Relaxed structures from a DFT study of S on Ir's site at the 1/2⟨110⟩ edge dislocation in Ir (Fm-3m)

They can include metastable forms and reference structures, such as a clean host or a free molecule. Learned potentials proposed many of the starting structures, and made any amorphous part.

The defect in the perfect supercell (Ir287S), relaxed in PBEsol with the first 42 atoms held:
288
Lattice="21.6691 0 0 10.8345 19.9043 0 0 0 9.383" pbc="T T T"
Ir 5.417 6.635 0
Ir 8.126 6.635 0
Ir 10.835 6.635 0
Ir 18.96 13.27 0
Ir 9.48 2.212 0.782
Ir 17.606 8.846 0.782
Ir 23.023 8.846 0.782
Ir 8.126 4.423 1.564
Ir 10.835 4.423 1.564
Ir 18.96 11.058 1.564
Ir 21.669 11.058 1.564
Ir 6.772 6.635 2.346
Ir 9.48 6.635 2.346
Ir 12.189 6.635 2.346
Ir 20.315 13.27 2.346
Ir 16.252 8.846 3.128
Ir 21.669 8.846 3.128
Ir 24.378 8.846 3.128
Ir 9.48 4.423 3.91
Ir 17.606 11.058 3.91
Ir 20.315 11.058 3.91
Ir 5.417 6.635 4.692
Ir 8.126 6.635 4.692
Ir 10.835 6.635 4.692
Ir 18.96 13.27 4.692
Ir 9.48 2.212 5.473
Ir 17.606 8.846 5.473
Ir 23.023 8.846 5.473
Ir 8.126 4.423 6.255
Ir 10.835 4.423 6.255
Ir 18.96 11.058 6.255
Ir 21.669 11.058 6.255
Ir 6.772 6.635 7.037
Ir 9.48 6.635 7.037
Ir 12.189 6.635 7.037
Ir 20.315 13.27 7.037
Ir 16.252 8.846 7.819
Ir 21.669 8.846 7.819
Ir 24.378 8.846 7.819
Ir 9.48 4.423 8.601
Ir 17.606 11.058 8.601
Ir 20.315 11.058 8.601
Ir 0.033 0.004 0.017
Ir 2.712 -0.001 0.002
Ir 5.419 0.001 0.002
Ir 8.127 0 0
Ir 10.833 0 0
Ir 13.539 0.001 0
Ir 16.238 0.009 0.001
Ir 18.958 0.013 0.015
Ir 13.542 6.636 -0.001
Ir 16.252 6.636 -0.001
Ir 21.669 6.637 0
Ir 24.379 6.636 0
Ir 8.127 13.265 0.002
Ir 10.834 13.27 0.002
Ir 13.543 13.27 0.001
Ir 16.251 13.27 0.001
Ir 21.669 13.269 0
Ir 24.377 13.269 0
Ir 27.088 13.269 0.001
Ir 1.359 2.223 0.784
Ir 4.066 2.212 0.783
Ir 6.772 2.212 0.783
Ir 12.187 2.212 0.782
Ir 14.894 2.214 0.782
Ir 17.593 2.229 0.783
Ir 20.311 2.212 0.781
Ir 6.772 8.845 0.783
Ir 9.48 8.845 0.782
Ir 12.189 8.846 0.783
Ir 14.897 8.846 0.783
Ir 20.315 8.847 0.782
Ir 25.732 8.846 0.783
Ir 9.488 15.475 0.789
Ir 12.173 15.493 0.772
Ir 14.896 15.482 0.782
Ir 17.607 15.48 0.782
Ir 20.314 15.481 0.781
Ir 23.023 15.481 0.782
Ir 25.734 15.48 0.78
Ir 28.462 15.48 0.782
Ir 2.705 4.418 1.561
Ir 5.418 4.424 1.564
Ir 13.541 4.424 1.564
Ir 16.248 4.428 1.565
Ir 18.961 4.426 1.562
Ir 21.668 4.425 1.562
Ir 8.126 11.054 1.564
Ir 10.836 11.055 1.565
Ir 13.543 11.058 1.564
Ir 16.252 11.058 1.564
Ir 24.378 11.057 1.564
Ir 27.086 11.058 1.563
Ir 10.84 17.685 1.568
Ir 13.538 17.693 1.569
Ir 16.255 17.693 1.567
Ir 18.96 17.692 1.563
Ir 21.667 17.692 1.564
Ir 24.373 17.692 1.567
Ir 27.082 17.692 1.556
Ir 29.801 17.675 1.596
Ir 1.357 0.001 2.346
Ir 4.064 0 2.346
Ir 6.773 0.001 2.347
Ir 9.48 0 2.346
Ir 12.187 0.001 2.345
Ir 14.896 0 2.345
Ir 17.606 0.005 2.341
Ir 4.063 6.633 2.346
Ir 14.898 6.633 2.345
Ir 17.607 6.638 2.345
Ir 20.315 6.634 2.346
Ir 23.025 6.636 2.345
Ir 12.189 13.271 2.347
Ir 14.899 13.269 2.346
Ir 17.607 13.269 2.346
Ir 23.024 13.269 2.346
Ir 25.733 13.269 2.345
Ir 28.443 13.269 2.348
Ir 31.16 19.887 2.339
Ir 9.482 13.262 2.353
Ir 2.712 2.212 3.131
Ir 5.418 2.212 3.129
Ir 8.126 2.212 3.128
Ir 10.834 2.212 3.127
Ir 13.541 2.212 3.127
Ir 16.249 2.213 3.128
Ir 18.961 2.212 3.122
Ir 21.671 2.212 3.125
Ir 5.419 8.848 3.129
Ir 8.127 8.845 3.129
Ir 10.834 8.846 3.129
Ir 13.544 8.846 3.128
Ir 18.96 8.848 3.127
Ir 10.835 15.481 3.13
Ir 13.546 15.479 3.125
Ir 16.253 15.48 3.127
Ir 18.961 15.481 3.128
Ir 21.669 15.48 3.127
Ir 24.377 15.48 3.126
Ir 27.087 15.479 3.127
Ir 29.799 15.48 3.134
Ir 4.063 4.423 3.909
Ir 6.771 4.423 3.91
Ir 12.188 4.423 3.91
Ir 14.895 4.424 3.91
Ir 17.606 4.426 3.907
Ir 20.315 4.427 3.905
Ir 23.023 4.424 3.909
Ir 6.771 11.057 3.91
Ir 9.481 11.065 3.907
Ir 12.19 11.057 3.91
Ir 14.899 11.056 3.91
Ir 23.023 11.058 3.909
Ir 25.731 11.057 3.91
Ir 12.201 17.692 3.907
Ir 14.905 17.692 3.91
Ir 17.608 17.693 3.909
Ir 20.314 17.693 3.91
Ir 23.021 17.692 3.908
Ir 25.727 17.691 3.906
Ir 28.423 17.695 3.904
Ir 31.147 17.689 3.913
Ir 0.001 0.001 4.692
Ir 2.712 0 4.694
Ir 5.418 0.001 4.694
Ir 8.127 0.001 4.692
Ir 10.835 0 4.691
Ir 13.541 0.001 4.69
Ir 16.25 0.002 4.69
Ir 18.958 0.006 4.677
Ir 13.543 6.636 4.691
Ir 16.253 6.633 4.691
Ir 18.961 6.637 4.691
Ir 21.67 6.636 4.691
Ir 24.377 6.632 4.691
Ir 8.127 13.268 4.697
Ir 10.837 13.268 4.698
Ir 13.547 13.27 4.69
Ir 16.253 13.269 4.692
Ir 21.67 13.27 4.692
Ir 24.377 13.269 4.691
Ir 27.086 13.271 4.69
Ir 1.354 2.209 5.474
Ir 4.063 2.212 5.474
Ir 6.772 2.212 5.474
Ir 12.188 2.212 5.473
Ir 14.896 2.212 5.473
Ir 17.606 2.212 5.471
Ir 20.313 2.228 5.46
Ir 6.771 8.846 5.474
Ir 9.481 8.847 5.473
Ir 12.19 8.846 5.473
Ir 14.897 8.848 5.474
Ir 20.315 8.847 5.473
Ir 25.733 8.848 5.474
Ir 9.492 15.479 5.493
Ir 12.193 15.477 5.477
Ir 14.9 15.479 5.475
Ir 17.608 15.48 5.474
Ir 20.314 15.481 5.473
Ir 23.022 15.481 5.473
Ir 25.731 15.478 5.473
Ir 28.442 15.482 5.475
Ir 10.869 17.675 6.246
Ir 13.543 17.689 6.247
Ir 27.076 17.692 6.242
Ir 29.796 17.68 6.246
Ir 2.708 4.422 6.255
Ir 5.417 4.424 6.255
Ir 13.542 4.425 6.255
Ir 16.25 4.425 6.254
Ir 18.96 4.426 6.253
Ir 21.67 4.425 6.254
Ir 8.127 11.052 6.257
Ir 10.834 11.054 6.257
Ir 13.54 11.064 6.258
Ir 16.252 11.057 6.256
Ir 24.377 11.056 6.255
Ir 27.089 11.063 6.257
Ir 16.256 17.692 6.252
Ir 18.961 17.693 6.256
Ir 21.668 17.693 6.254
Ir 24.375 17.693 6.255
Ir 6.772 0.001 7.037
Ir 9.479 0.001 7.037
Ir 12.186 0 7.037
Ir 14.895 0 7.037
Ir 17.593 0.012 7.029
Ir 20.33 0.015 7.025
Ir 4.063 6.636 7.037
Ir 14.897 6.636 7.037
Ir 17.605 6.636 7.035
Ir 20.315 6.636 7.037
Ir 23.024 6.635 7.037
Ir 9.482 13.265 7.041
Ir 12.195 13.261 7.037
Ir 14.901 13.269 7.037
Ir 17.608 13.269 7.037
Ir 23.023 13.27 7.036
Ir 25.73 13.271 7.038
Ir 28.434 13.258 7.034
Ir 12.19 19.888 7.05
Ir 14.899 19.902 7.04
Ir 2.709 2.21 7.82
Ir 5.418 2.212 7.82
Ir 8.126 2.212 7.819
Ir 10.834 2.212 7.819
Ir 13.541 2.213 7.818
Ir 16.25 2.213 7.818
Ir 18.957 2.227 7.816
Ir 21.669 2.212 7.816
Ir 5.417 8.846 7.819
Ir 8.126 8.844 7.819
Ir 10.835 8.845 7.819
Ir 13.543 8.846 7.819
Ir 18.96 8.847 7.819
Ir 29.801 15.441 7.825
Ir 10.843 15.475 7.826
Ir 13.543 15.481 7.821
Ir 16.253 15.478 7.818
Ir 18.96 15.482 7.819
Ir 21.667 15.48 7.819
Ir 24.376 15.48 7.818
Ir 27.086 15.483 7.821
S 30.763 18.023 8.377
Ir 4.063 4.423 8.6
Ir 6.772 4.423 8.601
Ir 12.188 4.423 8.601
Ir 14.897 4.425 8.6
Ir 17.605 4.427 8.599
Ir 20.316 4.424 8.6
Ir 23.023 4.425 8.598
Ir 6.772 11.053 8.602
Ir 9.481 11.058 8.603
Ir 12.189 11.055 8.604
Ir 14.898 11.057 8.602
Ir 23.023 11.058 8.601
Ir 25.731 11.058 8.602
Ir 12.2 17.685 8.606
Ir 14.905 17.691 8.601
Ir 17.596 17.693 8.601
Ir 20.315 17.693 8.601
Ir 23.02 17.693 8.6
Ir 25.714 17.693 8.602
Ir 28.422 17.681 8.607
Ir 18.961 6.637 9.381

The defect in the perfect supercell (Ir287S), relaxed in PBEsol with the first 38 atoms held:
288
Lattice="21.6691 0 0 10.8345 19.9043 0 0 0 9.383" pbc="T T T"
Ir 5.417 6.635 0
Ir 13.543 6.635 0
Ir 9.48 2.212 0.782
Ir 17.606 8.846 0.782
Ir 20.315 8.846 0.782
Ir 23.023 8.846 0.782
Ir 20.315 15.481 0.782
Ir 8.126 4.423 1.564
Ir 10.835 4.423 1.564
Ir 18.96 11.058 1.564
Ir 21.669 11.058 1.564
Ir 9.48 0 2.346
Ir 6.772 6.635 2.346
Ir 12.189 6.635 2.346
Ir 20.315 13.27 2.346
Ir 18.96 8.846 3.128
Ir 21.669 8.846 3.128
Ir 9.48 4.423 3.91
Ir 20.315 11.058 3.91
Ir 5.417 6.635 4.692
Ir 13.543 6.635 4.692
Ir 9.48 2.212 5.473
Ir 17.606 8.846 5.473
Ir 20.315 8.846 5.473
Ir 23.023 8.846 5.473
Ir 20.315 15.481 5.473
Ir 8.126 4.423 6.255
Ir 10.835 4.423 6.255
Ir 18.96 11.058 6.255
Ir 21.669 11.058 6.255
Ir 9.48 0 7.037
Ir 6.772 6.635 7.037
Ir 12.189 6.635 7.037
Ir 20.315 13.27 7.037
Ir 18.96 8.846 7.819
Ir 21.669 8.846 7.819
Ir 9.48 4.423 8.601
Ir 20.315 11.058 8.601
Ir 2.707 0.002 -0.001
Ir 5.418 0.002 0.001
Ir 10.834 -0.001 -0.001
Ir 13.542 0.003 0.002
Ir 16.252 0.001 -0.001
Ir 8.126 6.634 0
Ir 10.835 6.634 0.001
Ir 16.252 6.635 0.001
Ir 18.96 6.636 0
Ir 21.669 6.637 0.001
Ir 24.378 6.635 0
Ir 8.122 13.258 0.003
Ir 10.838 13.259 0.003
Ir 13.544 13.27 0
Ir 16.253 13.269 0
Ir 18.961 13.27 -0.001
Ir 21.669 13.27 0
Ir 24.376 13.269 0
Ir 27.085 13.271 0
Ir 1.359 2.222 0.785
Ir 4.066 2.213 0.782
Ir 6.771 2.212 0.783
Ir 12.188 2.212 0.782
Ir 14.895 2.212 0.783
Ir 17.6 2.22 0.784
Ir 20.314 2.215 0.779
Ir 6.771 8.845 0.783
Ir 9.48 8.844 0.782
Ir 12.19 8.845 0.783
Ir 14.897 8.845 0.783
Ir 25.732 8.846 0.783
Ir 9.479 15.475 0.82
Ir 12.194 15.493 0.782
Ir 14.899 15.483 0.78
Ir 17.607 15.481 0.782
Ir 23.023 15.481 0.782
Ir 25.73 15.483 0.781
Ir 28.435 15.492 0.785
Ir 2.705 4.418 1.562
Ir 5.418 4.425 1.564
Ir 13.543 4.424 1.564
Ir 16.255 4.417 1.562
Ir 18.962 4.428 1.563
Ir 21.668 4.429 1.563
Ir 8.125 11.057 1.565
Ir 10.835 11.057 1.565
Ir 13.544 11.058 1.564
Ir 16.253 11.057 1.563
Ir 24.377 11.056 1.564
Ir 27.086 11.058 1.564
Ir 10.848 17.714 1.568
Ir 13.545 17.697 1.572
Ir 16.255 17.694 1.566
Ir 18.961 17.693 1.563
Ir 21.668 17.693 1.564
Ir 24.374 17.694 1.568
Ir 27.083 17.697 1.575
Ir 29.778 17.713 1.573
Ir 1.354 0.003 2.341
Ir 4.064 0.003 2.345
Ir 6.773 0.001 2.346
Ir 12.187 0.001 2.346
Ir 14.896 0.003 2.346
Ir 17.606 0.004 2.342
Ir 20.314 -0.002 2.323
Ir 4.063 6.634 2.346
Ir 9.48 6.634 2.346
Ir 14.898 6.633 2.346
Ir 17.605 6.635 2.346
Ir 20.315 6.635 2.347
Ir 23.025 6.635 2.346
Ir 12.19 13.271 2.346
Ir 14.899 13.269 2.345
Ir 17.607 13.27 2.345
Ir 23.023 13.269 2.346
Ir 25.732 13.269 2.345
Ir 28.441 13.27 2.347
Ir 9.48 13.249 2.361
Ir 2.711 2.212 3.13
Ir 5.418 2.213 3.128
Ir 8.126 2.212 3.128
Ir 10.834 2.212 3.128
Ir 13.542 2.212 3.128
Ir 16.249 2.212 3.131
Ir 18.96 2.213 3.122
Ir 21.67 2.214 3.123
Ir 5.418 8.848 3.128
Ir 8.125 8.844 3.127
Ir 10.834 8.844 3.127
Ir 13.542 8.847 3.128
Ir 16.252 8.845 3.127
Ir 24.378 8.845 3.128
Ir 10.835 15.478 3.132
Ir 13.546 15.481 3.127
Ir 16.252 15.481 3.127
Ir 18.96 15.481 3.127
Ir 21.669 15.481 3.128
Ir 24.376 15.48 3.127
Ir 27.084 15.481 3.129
Ir 29.794 15.478 3.132
Ir 4.064 4.425 3.91
Ir 6.771 4.423 3.91
Ir 12.188 4.423 3.91
Ir 14.896 4.425 3.91
Ir 17.605 4.424 3.909
Ir 20.315 4.417 3.912
Ir 23.023 4.423 3.909
Ir 9.48 11.049 3.915
Ir 6.771 11.055 3.911
Ir 12.189 11.055 3.911
Ir 14.899 11.057 3.908
Ir 17.607 11.058 3.909
Ir 23.023 11.058 3.909
Ir 25.73 11.057 3.909
Ir 12.2 17.691 3.908
Ir 14.904 17.696 3.91
Ir 17.607 17.694 3.909
Ir 20.314 17.693 3.909
Ir 23.022 17.693 3.911
Ir 25.726 17.695 3.911
Ir 28.43 17.692 3.91
Ir 31.149 17.698 3.9
Ir 2.709 0.003 4.693
Ir 5.418 0.001 4.693
Ir 8.126 0.001 4.692
Ir 10.834 0 4.692
Ir 13.543 0.001 4.693
Ir 16.251 0.003 4.695
Ir 18.962 0.001 4.69
Ir 21.668 0.002 4.689
Ir 8.126 6.633 4.692
Ir 10.835 6.633 4.692
Ir 16.252 6.635 4.692
Ir 18.961 6.635 4.691
Ir 21.669 6.636 4.691
Ir 24.377 6.634 4.691
Ir 8.125 13.268 4.695
Ir 10.836 13.269 4.696
Ir 13.547 13.268 4.689
Ir 16.253 13.269 4.691
Ir 18.961 13.27 4.692
Ir 21.669 13.27 4.691
Ir 24.377 13.269 4.691
Ir 27.083 13.268 4.69
Ir 1.353 2.212 5.473
Ir 4.062 2.212 5.473
Ir 6.771 2.212 5.473
Ir 12.188 2.212 5.474
Ir 14.897 2.212 5.474
Ir 17.607 2.212 5.473
Ir 20.314 2.22 5.466
Ir 6.772 8.844 5.474
Ir 9.48 8.846 5.472
Ir 12.188 8.844 5.474
Ir 14.897 8.848 5.473
Ir 25.733 8.847 5.474
Ir 9.481 15.495 5.47
Ir 12.192 15.475 5.473
Ir 14.899 15.481 5.473
Ir 17.607 15.481 5.473
Ir 23.022 15.481 5.474
Ir 25.73 15.481 5.474
Ir 28.438 15.475 5.474
Ir 10.84 17.713 6.232
Ir 13.539 17.693 6.248
Ir 29.794 17.711 6.238
Ir 2.709 4.423 6.256
Ir 5.417 4.423 6.256
Ir 13.543 4.423 6.256
Ir 16.252 4.423 6.256
Ir 18.96 4.426 6.255
Ir 21.669 4.427 6.255
Ir 27.082 11.05 6.253
Ir 8.126 11.056 6.257
Ir 10.834 11.056 6.258
Ir 13.548 11.051 6.253
Ir 16.254 11.057 6.255
Ir 24.375 11.056 6.255
Ir 16.254 17.694 6.252
Ir 18.962 17.693 6.255
Ir 21.668 17.693 6.256
Ir 24.376 17.693 6.253
Ir 27.092 17.693 6.251
Ir 4.061 0.001 7.039
Ir 6.772 0.001 7.037
Ir 12.188 0 7.037
Ir 14.9 0 7.038
Ir 20.316 0.012 7.037
Ir 4.062 6.634 7.037
Ir 9.48 6.634 7.037
Ir 14.898 6.635 7.036
Ir 17.606 6.636 7.036
Ir 20.314 6.636 7.037
Ir 23.023 6.636 7.037
Ir 28.429 13.25 7.033
Ir 9.48 13.259 7.035
Ir 12.201 13.251 7.032
Ir 14.901 13.267 7.036
Ir 17.608 13.27 7.037
Ir 23.023 13.269 7.037
Ir 25.729 13.268 7.037
Ir 12.17 19.901 7.047
Ir 28.46 19.901 7.049
Ir 2.708 2.213 7.819
Ir 5.418 2.212 7.819
Ir 8.126 2.212 7.819
Ir 10.834 2.212 7.82
Ir 13.544 2.211 7.819
Ir 16.253 2.212 7.819
Ir 18.963 2.214 7.819
Ir 21.669 2.215 7.819
Ir 5.417 8.845 7.82
Ir 8.126 8.844 7.819
Ir 10.834 8.844 7.82
Ir 13.543 8.845 7.82
Ir 16.252 8.846 7.82
Ir 24.378 8.846 7.82
Ir 10.864 15.481 7.803
Ir 13.548 15.477 7.818
Ir 16.253 15.479 7.817
Ir 18.961 15.482 7.82
Ir 21.667 15.482 7.82
Ir 24.376 15.48 7.819
Ir 27.082 15.477 7.819
Ir 29.764 15.48 7.804
Ir 4.064 4.424 8.601
Ir 6.772 4.423 8.601
Ir 12.189 4.423 8.601
Ir 14.897 4.424 8.601
Ir 17.607 4.427 8.599
Ir 20.315 4.423 8.6
Ir 23.023 4.427 8.6
Ir 6.771 11.056 8.602
Ir 9.48 11.056 8.603
Ir 12.189 11.057 8.602
Ir 14.898 11.057 8.601
Ir 17.607 11.059 8.601
Ir 23.023 11.059 8.601
Ir 25.731 11.057 8.601
S 9.48 17.173 8.616
Ir 12.214 17.712 8.606
Ir 14.906 17.693 8.598
Ir 17.597 17.692 8.6
Ir 20.314 17.693 8.601
Ir 23.033 17.693 8.602
Ir 25.723 17.693 8.602
Ir 28.416 17.711 8.608
Ir 8.127 0 9.382
Ir 18.962 0.015 9.38
Ir 21.668 0.017 9.38

The defect in the perfect supercell (Ir287S), relaxed in PBEsol with the first 42 atoms held:
288
Lattice="21.6691 0 0 10.8345 19.9043 0 0 0 9.383" pbc="T T T"
Ir 5.417 6.635 0
Ir 10.835 6.635 0
Ir 13.543 6.635 0
Ir 9.48 2.212 0.782
Ir 17.606 8.846 0.782
Ir 20.315 8.846 0.782
Ir 23.023 8.846 0.782
Ir 8.126 4.423 1.564
Ir 10.835 4.423 1.564
Ir 18.96 11.058 1.564
Ir 21.669 11.058 1.564
Ir 6.772 6.635 2.346
Ir 12.189 6.635 2.346
Ir 20.315 13.27 2.346
Ir 8.126 2.212 3.128
Ir 16.252 8.846 3.128
Ir 18.96 8.846 3.128
Ir 21.669 8.846 3.128
Ir 6.772 4.423 3.91
Ir 9.48 4.423 3.91
Ir 20.315 11.058 3.91
Ir 5.417 6.635 4.692
Ir 10.835 6.635 4.692
Ir 13.543 6.635 4.692
Ir 9.48 2.212 5.473
Ir 17.606 8.846 5.473
Ir 20.315 8.846 5.473
Ir 23.023 8.846 5.473
Ir 8.126 4.423 6.255
Ir 10.835 4.423 6.255
Ir 18.96 11.058 6.255
Ir 21.669 11.058 6.255
Ir 6.772 6.635 7.037
Ir 12.189 6.635 7.037
Ir 20.315 13.27 7.037
Ir 8.126 2.212 7.819
Ir 16.252 8.846 7.819
Ir 18.96 8.846 7.819
Ir 21.669 8.846 7.819
Ir 6.772 4.423 8.601
Ir 9.48 4.423 8.601
Ir 20.315 11.058 8.601
Ir 5.419 0.002 0.001
Ir 8.127 0 -0.001
Ir 10.833 0 0
Ir 13.542 0.003 0.001
Ir 8.126 6.634 0
Ir 16.251 6.635 0
Ir 18.961 6.636 0
Ir 21.67 6.636 0.001
Ir 24.379 6.635 0
Ir 8.122 13.254 0.003
Ir 10.833 13.27 0.004
Ir 13.543 13.271 -0.001
Ir 16.252 13.27 0
Ir 18.961 13.27 -0.001
Ir 21.669 13.269 0
Ir 24.375 13.268 0.001
Ir 27.085 13.268 0
Ir 1.36 2.221 0.782
Ir 4.066 2.213 0.782
Ir 6.772 2.212 0.782
Ir 12.189 2.212 0.782
Ir 14.896 2.21 0.782
Ir 17.599 2.221 0.785
Ir 20.316 2.216 0.778
Ir 6.771 8.844 0.783
Ir 9.48 8.845 0.782
Ir 12.189 8.847 0.783
Ir 14.897 8.845 0.782
Ir 25.732 8.846 0.783
Ir 9.492 15.466 0.794
Ir 12.19 15.498 0.767
Ir 14.899 15.484 0.778
Ir 17.607 15.481 0.782
Ir 20.313 15.481 0.781
Ir 23.021 15.48 0.782
Ir 25.73 15.481 0.782
Ir 28.427 15.468 0.791
Ir 2.705 4.417 1.561
Ir 5.418 4.424 1.564
Ir 13.543 4.424 1.564
Ir 16.254 4.417 1.562
Ir 18.962 4.429 1.563
Ir 21.669 4.428 1.563
Ir 8.125 11.055 1.565
Ir 10.836 11.057 1.565
Ir 13.543 11.059 1.564
Ir 16.252 11.057 1.563
Ir 24.377 11.056 1.564
Ir 27.085 11.056 1.564
Ir 10.866 17.712 1.567
Ir 13.542 17.696 1.569
Ir 16.256 17.694 1.565
Ir 18.961 17.693 1.563
Ir 21.668 17.693 1.565
Ir 24.375 17.693 1.566
Ir 27.076 17.694 1.58
Ir 29.794 17.705 1.578
Ir 1.359 0.003 2.341
Ir 4.065 0.002 2.344
Ir 6.774 0.001 2.346
Ir 9.481 0.001 2.346
Ir 12.188 0 2.346
Ir 14.897 0.003 2.346
Ir 17.608 0 2.344
Ir 20.326 0.002 2.327
Ir 4.063 6.634 2.346
Ir 9.481 6.634 2.346
Ir 14.898 6.633 2.345
Ir 17.606 6.635 2.345
Ir 20.315 6.634 2.347
Ir 23.026 6.635 2.346
Ir 12.189 13.273 2.345
Ir 14.898 13.27 2.345
Ir 17.607 13.27 2.345
Ir 23.023 13.269 2.347
Ir 25.731 13.268 2.347
Ir 28.441 13.268 2.348
Ir 9.479 13.253 2.359
Ir 2.712 2.212 3.129
Ir 5.418 2.213 3.128
Ir 10.835 2.212 3.128
Ir 13.542 2.212 3.128
Ir 16.252 2.21 3.13
Ir 18.962 2.213 3.121
Ir 21.672 2.214 3.123
Ir 5.419 8.848 3.129
Ir 8.126 8.845 3.128
Ir 10.835 8.844 3.128
Ir 13.543 8.848 3.128
Ir 24.378 8.845 3.128
Ir 10.835 15.48 3.126
Ir 13.547 15.481 3.124
Ir 16.252 15.481 3.125
Ir 18.961 15.481 3.127
Ir 21.669 15.481 3.128
Ir 24.375 15.48 3.128
Ir 27.085 15.48 3.131
Ir 29.793 15.475 3.143
Ir 4.064 4.425 3.909
Ir 12.189 4.423 3.91
Ir 14.897 4.424 3.909
Ir 17.606 4.424 3.909
Ir 20.316 4.417 3.913
Ir 23.024 4.423 3.909
Ir 6.771 11.055 3.912
Ir 9.481 11.053 3.914
Ir 12.188 11.057 3.91
Ir 14.898 11.058 3.909
Ir 17.606 11.058 3.909
Ir 23.023 11.058 3.91
Ir 25.73 11.057 3.909
Ir 12.201 17.692 3.911
Ir 14.905 17.695 3.909
Ir 17.608 17.693 3.909
Ir 20.314 17.693 3.909
Ir 23.021 17.692 3.912
Ir 25.727 17.693 3.913
Ir 28.423 17.691 3.918
Ir 31.148 17.697 3.906
Ir 0.002 0.001 4.688
Ir 2.712 0.002 4.692
Ir 5.419 0.001 4.692
Ir 8.127 0.001 4.691
Ir 10.835 0 4.692
Ir 13.543 0 4.693
Ir 16.252 0.002 4.694
Ir 18.964 0.001 4.686
Ir 8.126 6.634 4.692
Ir 16.253 6.633 4.691
Ir 18.962 6.636 4.69
Ir 21.67 6.636 4.691
Ir 24.378 6.635 4.692
Ir 8.126 13.268 4.696
Ir 10.837 13.27 4.694
Ir 13.547 13.269 4.688
Ir 16.253 13.27 4.691
Ir 18.961 13.27 4.691
Ir 21.669 13.27 4.692
Ir 24.376 13.269 4.692
Ir 27.084 13.268 4.692
Ir 1.355 2.211 5.472
Ir 4.063 2.212 5.473
Ir 6.772 2.212 5.473
Ir 12.189 2.212 5.473
Ir 14.897 2.212 5.474
Ir 17.608 2.212 5.472
Ir 20.316 2.22 5.466
Ir 6.772 8.843 5.475
Ir 9.48 8.847 5.472
Ir 12.19 8.846 5.473
Ir 14.897 8.848 5.473
Ir 25.733 8.848 5.474
Ir 9.493 15.499 5.48
Ir 12.193 15.48 5.471
Ir 14.9 15.481 5.473
Ir 17.608 15.481 5.473
Ir 20.314 15.481 5.473
Ir 23.022 15.48 5.474
Ir 25.731 15.481 5.475
Ir 28.441 15.477 5.479
Ir 10.844 17.701 6.248
Ir 13.54 17.692 6.247
Ir 29.805 17.71 6.226
Ir 2.709 4.423 6.256
Ir 5.418 4.424 6.255
Ir 13.543 4.423 6.256
Ir 16.252 4.423 6.256
Ir 18.96 4.426 6.255
Ir 21.671 4.427 6.255
Ir 8.126 11.055 6.256
Ir 10.833 11.057 6.257
Ir 13.54 11.063 6.258
Ir 16.252 11.057 6.255
Ir 24.376 11.057 6.255
Ir 27.083 11.052 6.254
Ir 16.255 17.693 6.251
Ir 18.961 17.693 6.255
Ir 21.667 17.693 6.256
Ir 24.374 17.694 6.254
Ir 27.083 17.694 6.264
Ir 4.062 0 7.038
Ir 6.772 0.001 7.036
Ir 9.48 0.001 7.038
Ir 12.188 0 7.038
Ir 14.9 0.001 7.039
Ir 17.628 0.001 7.038
Ir 20.325 0.007 7.03
Ir 4.063 6.635 7.037
Ir 9.48 6.634 7.037
Ir 14.898 6.636 7.036
Ir 17.606 6.635 7.035
Ir 20.315 6.636 7.037
Ir 23.023 6.635 7.037
Ir 9.476 13.27 7.038
Ir 12.195 13.259 7.035
Ir 14.902 13.268 7.035
Ir 17.608 13.269 7.036
Ir 23.022 13.269 7.037
Ir 25.729 13.268 7.038
Ir 28.429 13.251 7.035
Ir 12.173 19.893 7.045
Ir 2.709 2.211 7.818
Ir 5.418 2.212 7.819
Ir 10.835 2.212 7.819
Ir 13.543 2.211 7.819
Ir 16.253 2.212 7.819
Ir 18.964 2.215 7.817
Ir 21.671 2.213 7.817
Ir 5.417 8.844 7.82
Ir 8.126 8.844 7.82
Ir 10.834 8.845 7.82
Ir 13.543 8.846 7.819
Ir 24.377 8.845 7.819
Ir 10.868 15.479 7.801
Ir 13.547 15.482 7.816
Ir 16.254 15.48 7.816
Ir 18.96 15.482 7.819
Ir 21.667 15.48 7.82
Ir 24.374 15.48 7.821
Ir 27.073 15.473 7.818
Ir 29.792 15.468 7.804
Ir 4.064 4.424 8.6
Ir 12.189 4.423 8.601
Ir 14.897 4.423 8.601
Ir 17.607 4.427 8.599
Ir 20.317 4.423 8.599
Ir 23.024 4.427 8.599
Ir 6.771 11.053 8.602
Ir 9.481 11.058 8.602
Ir 12.188 11.057 8.604
Ir 14.897 11.058 8.602
Ir 17.606 11.058 8.601
Ir 23.023 11.058 8.601
Ir 25.73 11.056 8.601
Ir 12.202 17.699 8.595
Ir 14.905 17.694 8.597
Ir 17.597 17.693 8.6
Ir 20.316 17.693 8.601
Ir 23.021 17.693 8.603
Ir 25.714 17.692 8.603
Ir 28.424 17.703 8.595
S 30.761 17.363 8.831
Ir 0.01 0.01 9.377
Ir 2.709 0.001 9.381
Ir 18.968 0.039 9.377
Ir 27.085 19.901 9.381
